Relaxed structures: P42/nmc HfO2(001) on P63mc ZnO(10-10)

4 cells of HfO2(001) on 3 of ZnO(10-10), with [110] along [0001]; the film is strained by +3.2% and −3.8% in the plane and +0.7% along its normal. The learned potential PET-MAD placed the film on the substrate, for up to three pairs of terminations. DFT then relaxed up to 6 Å on each side of the interface, with the rest of the substrate held and the rest of the film rigid, and the same atoms of each slab alone.

The strained slab of P42/nmc HfO2(001) alone (28 Hf and 56 O atoms), relaxed in r2SCAN+rVV10:
84
Lattice="0 5.2019 0 -9.6961 0 0 0 0 30.72" pbc="T T F"
O -9.124 1.111 6.532
O -4.277 1.109 6.532
O -6.701 3.71 6.532
O -1.853 3.711 6.532
Hf -5.442 2.402 7.454
Hf -0.594 2.402 7.454
Hf -7.866 5.003 7.454
Hf -3.018 5.003 7.454
O -6.801 1.254 8.36
O -1.953 1.254 8.36
O -9.226 3.857 8.361
O -4.378 3.855 8.361
O -9.32 1.456 9.23
O -4.472 1.455 9.23
O -6.896 4.056 9.23
O -2.049 4.056 9.23
Hf -5.876 0.34 10.178
Hf -1.028 0.34 10.178
Hf -8.3 2.942 10.18
Hf -3.452 2.941 10.179
O -7.037 1.658 11.156
O -2.189 1.658 11.156
O -9.462 4.26 11.157
O -4.614 4.259 11.157
O -9.469 1.665 11.793
O -4.621 1.665 11.793
O -7.047 4.264 11.793
O -2.199 4.264 11.793
Hf -8.312 0.309 12.793
Hf -3.464 0.309 12.793
Hf -5.888 2.91 12.793
Hf -1.04 2.91 12.793
O -7.097 1.607 13.821
O -2.249 1.607 13.821
O -9.521 4.208 13.821
O -4.673 4.208 13.821
O -9.521 1.607 14.359
O -4.673 1.607 14.359
O -7.097 4.208 14.359
O -2.249 4.208 14.359
Hf -5.888 0.307 15.387
Hf -1.04 0.307 15.387
Hf -8.312 2.908 15.387
Hf -3.464 2.908 15.387
O -7.097 1.611 16.415
O -2.249 1.611 16.415
O -9.521 4.212 16.415
O -4.673 4.212 16.415
O -9.521 1.611 16.953
O -4.673 1.611 16.953
O -7.097 4.212 16.953
O -2.249 4.212 16.953
Hf -8.312 0.309 17.982
Hf -3.464 0.309 17.982
Hf -5.888 2.91 17.982
Hf -1.04 2.91 17.982
O -7.093 1.603 18.986
O -2.245 1.603 18.986
O -9.517 4.204 18.986
O -4.669 4.204 18.986
O -9.517 1.607 19.613
O -4.669 1.607 19.613
O -7.093 4.208 19.613
O -2.245 4.208 19.613
Hf -5.892 0.314 20.605
Hf -1.044 0.314 20.605
Hf -8.316 2.915 20.605
Hf -3.468 2.915 20.605
O -7.08 1.637 21.575
O -2.232 1.637 21.575
O -9.504 4.238 21.575
O -4.656 4.238 21.575
O -9.501 1.646 22.326
O -4.653 1.646 22.326
O -7.077 4.247 22.326
O -2.228 4.247 22.326
Hf -8.292 0.344 23.259
Hf -3.444 0.344 23.259
Hf -5.868 2.945 23.259
Hf -1.02 2.945 23.259
O -7.084 1.648 24.204
O -2.236 1.648 24.204
O -9.508 4.249 24.204
O -4.66 4.249 24.204
